Relaxed crystal structures

MgHfO3 (R-3), relaxed in r2SCANh:
{"group": "R-3", "cell": {"a": 5.294, "c": 14.092}, "sites": [["Mg", "6c", 0, 0, 0.3551], ["Hf", "6c", 0, 0, 0.1436], ["O", "18f", 0.3026, 0.0057, 0.2486]]}

TlMgF3 (R-3), relaxed in r2SCANh:
{"group": "R-3", "cell": {"a": 5.276, "c": 22.271}, "sites": [["Tl", "6c", 0, 0, 0.1144], ["Mg", "6c", 0, 0, 0.3334], ["F", "18f", 0.0001, 0.3745, 0.9513]]}

RbMgF3 (R-3), relaxed in r2SCANh:
{"group": "R-3", "cell": {"a": 5.526, "c": 17.929}, "sites": [["Rb", "6c", 0, 0, 0.1337], ["Mg", "6c", 0, 0, 0.3365], ["F", "18f", 0.0056, 0.4274, 0.9356]]}

PbMgO3 (R-3), relaxed in r2SCANh:
{"group": "R-3", "cell": {"a": 5.409, "c": 14.257}, "sites": [["Mg", "6c", 0, 0, 0.3538], ["Pb", "6c", 0, 0, 0.1404], ["O", "18f", 0.2933, -0.0078, 0.2516]]}

MgHgF3 (R-3m), relaxed in r2SCANh:
{"group": "R-3m", "cell": {"a": 5.637, "c": 13.539}, "sites": [["Mg", "6c", 0, 0, 0.1543], ["Hg", "6c", 0, 0, 0.4027], ["F", "18h", 0.1563, 0.8437, 0.745]]}

MgSnO3 (C2/m), relaxed in r2SCANh:
{"group": "C2/m", "cell": {"a": 12.668, "b": 3.203, "c": 6.204, "beta": 105.37}, "sites": [["Mg", "4i", 0.0929, 0, 0.7933], ["Sn", "4i", 0.3475, 0, 0.6893], ["O", "4i", 0.1682, 0, 0.1159], ["O", "4i", 0.4932, 0, 0.2528], ["O", "4i", 0.8251, 0, 0.4445]]}

MgSnO3 (R32), relaxed in r2SCANh:
{"group": "R32", "cell": {"a": 5.222, "c": 14.142}, "sites": [["Sn", "6c", 0, 0, 0.102], ["Mg", "6c", 0, 0, 0.3934], ["O", "9d", 0.2955, 0, 0], ["O", "9e", 0.6938, 0, 0.5]]}
